Relaxed crystal structures

KNaBeH4 (P63), relaxed in r2SCAN:
{"group": "P6_3", "cell": {"a": 5.083, "c": 8.707}, "sites": [["K", "2a", 0, 0, 0], ["Na", "2b", "1/3", "2/3", 0.2241], ["Be", "2b", "1/3", "2/3", 0.8045], ["H", "2b", "1/3", "2/3", 0.9723], ["H", "6c", 0.12, 0.7536, 0.7514]]}

KNa(NO2)2 (C2/m), relaxed in r2SCAN:
{"group": "C2/m", "cell": {"a": 7.034, "b": 5.517, "c": 7.677, "beta": 123.66}, "sites": [["Na", "2a", 0, 0, 0], ["K", "2c", 0, 0, 0.5], ["N", "4i", 0.4311, 0, 0.1835], ["O", "8j", 0.5461, 0.1922, 0.2385]]}

KNa(NO2)2 (Fddd), relaxed in r2SCAN:
{"group": "Fddd", "origin": 1, "cell": {"a": 7.715, "b": 11.743, "c": 10.887}, "sites": [["Na", "8a", 0, 0, 0], ["K", "8b", 0, 0, 0.5], ["N", "16f", 0, 0.2145, 0], ["O", "32h", 0.0353, 0.2719, 0.0941]]}

K2NaGaH6 (Fm-3m), relaxed in r2SCAN:
{"group": "Fm-3m", "cell": {"a": 8.051}, "sites": [["K", "8c", 0.25, 0.25, 0.25], ["Na", "4b", 0.5, 0.5, 0.5], ["Ga", "4a", 0, 0, 0], ["H", "24e", 0.2204, 0, 0]]}

K3Na3(NO2)Br5 (Cm), relaxed in r2SCAN:
{"group": "Cm", "cell": {"a": 7.437, "b": 13.931, "c": 7.686, "beta": 110.34}, "sites": [["K", "2a", 0, 0, 0], ["K", "4b", -0.0037, 0.3297, 0.0054], ["Na", "2a", 0.5225, 0, 0.4892], ["Na", "4b", 0.4939, 0.3219, 0.5016], ["O", "4b", 0.2367, 0.4241, 0.312], ["N", "2a", 0.7916, 0, 0.2576], ["Br", "2a", 0.2436, 0, 0.7241], ["Br", "4b", 0.244, 0.3337, 0.7341], ["Br", "4b", 0.2497, 0.1608, 0.2796]]}

K3Na3(NO2)Br5 (P1), relaxed in r2SCAN:
{"group": "P1", "cell": {"a": 7.453, "b": 7.848, "c": 7.782, "alpha": 102.4, "beta": 96.75, "gamma": 120.38}, "sites": [["K", "1a", 0, 0, 0], ["K", "1a", 0.6684, 0.3215, 0.0182], ["K", "1a", 0.3482, 0.6654, -0.0017], ["Na", "1a", 0.5124, 0.4827, 0.5107], ["Na", "1a", 0.1607, 0.8174, 0.5112], ["Na", "1a", 0.8432, 0.1667, 0.5008], ["Br", "1a", 0.2439, 0.2309, 0.7269], ["Br", "1a", 0.9111, 0.5644, 0.7437], ["Br", "1a", 0.5807, 0.9006, 0.7161], ["Br", "1a", 0.1166, 0.43, 0.2823], ["Br", "1a", 0.4088, 0.0713, 0.28], ["N", "1a", 0.7098, 0.6985, 0.2179], ["O", "1a", 0.7606, 0.8829, 0.248], ["O", "1a", 0.7871, 0.6599, 0.3451]]}

KNa(NO2)2 (P-1), relaxed in PBEsol:
{"group": "P-1", "cell": {"a": 4.377, "b": 3.942, "c": 7.573, "alpha": 83.24, "beta": 84.17, "gamma": 104.19}, "sites": [["Na", "1a", 0, 0, 0], ["K", "1g", 0, 0.5, 0.5], ["N", "2i", 0.5054, 0.3302, 0.276], ["O", "2i", 0.2545, 0.0981, 0.266], ["O", "2i", 0.7195, 0.3941, 0.1447]]}

KNaB2O4 (R-3), relaxed in r2SCAN:
{"group": "R-3", "cell": {"a": 12.312, "c": 13.729}, "sites": [["K", "18f", 0.4448, -0.0011, 0.1246], ["B", "18f", 0.1193, 0.0046, 0.116], ["O", "18f", 0.2282, 0.0101, 0.1208], ["O", "18f", 0.8857, 0.9956, 0.1133], ["Na", "18f", 0.5604, 0.0057, 0.3772], ["B", "18f", 0.888, 0.0094, 0.3599], ["O", "18f", 0.7872, 0.0188, 0.3683], ["O", "18f", 0.1075, 0.991, 0.3556]]}

K3Na3(NO2)Br5 (Cm), relaxed in r2SCAN:
{"group": "Cm", "cell": {"a": 7.509, "b": 13.858, "c": 7.596, "beta": 109.95}, "sites": [["K", "2a", 0.99, 0, 0.01], ["K", "4b", 1.0034, 0.3274, -0.0098], ["Na", "2a", 0.5058, 0, 0.4982], ["Na", "4b", 0.5044, 0.324, 0.4877], ["O", "4b", 0.7884, 0.0764, 0.2506], ["N", "2a", 0.7366, 0, 0.3079], ["Br", "2a", 0.2412, 0, 0.7203], ["Br", "4b", 0.2493, 0.3359, 0.714], ["Br", "4b", 0.267, 0.1607, 0.2699]]}

K3Na3(NO2)Br5 (P1), relaxed in r2SCAN:
{"group": "P1", "cell": {"a": 4.404, "b": 13.876, "c": 7.602, "alpha": 89.93, "beta": 107.12, "gamma": 58.17}, "sites": [["K", "1a", 0, 0.661, 0], ["K", "1a", 0.0747, 0.0032, 0.9936], ["K", "1a", 0.0173, 0.3353, 0.9799], ["Na", "1a", 0.0667, 0.8405, 0.4898], ["Na", "1a", 0.0064, 0.4903, 0.4791], ["Na", "1a", 0.0562, 0.1641, 0.4891], ["N", "1a", 0.5253, 0.755, 0.3038], ["O", "1a", 0.6542, 0.8068, 0.2491], ["O", "1a", 0.5965, 0.6644, 0.2416], ["Br", "1a", 0.5819, 0.0839, 0.2665], ["Br", "1a", 0.5426, 0.4043, 0.2618], ["Br", "1a", 0.5752, 0.9147, 0.7232], ["Br", "1a", 0.5253, 0.2495, 0.7113], ["Br", "1a", 0.4714, 0.5889, 0.6958]]}

K3Na3(NO2)Br5 (P-1), relaxed in r2SCAN:
{"group": "P-1", "cell": {"a": 4.416, "b": 8.896, "c": 19.614, "alpha": 105.28, "beta": 93, "gamma": 88.65}, "sites": [["Na", "1a", 0, 0, 0], ["K", "1c", 0, 0.5, 0], ["N", "2i", 0.543, 0.1994, 0.9914], ["O", "2i", 0.3165, 0.2161, 0.0293], ["O", "2i", 0.5538, 0.2936, 0.9542], ["K", "2i", 0.4371, 0.3003, 0.1699], ["Na", "2i", 0.4335, 0.7954, 0.1707], ["Br", "2i", 0.9382, 0.0252, 0.1585], ["Br", "2i", 0.9351, 0.5685, 0.1749], ["K", "2i", 0.9682, 0.1489, 0.3327], ["Na", "2i", 0.9692, 0.6496, 0.3344], ["Br", "2i", 0.4671, 0.4209, 0.3409], ["Br", "2i", 0.4704, 0.8792, 0.3287], ["Na", "1h", 0.5, 0.5, 0.5], ["K", "1f", 0.5, 0, 0.5], ["Br", "2i", -0.0019, 0.2705, 0.5052]]}
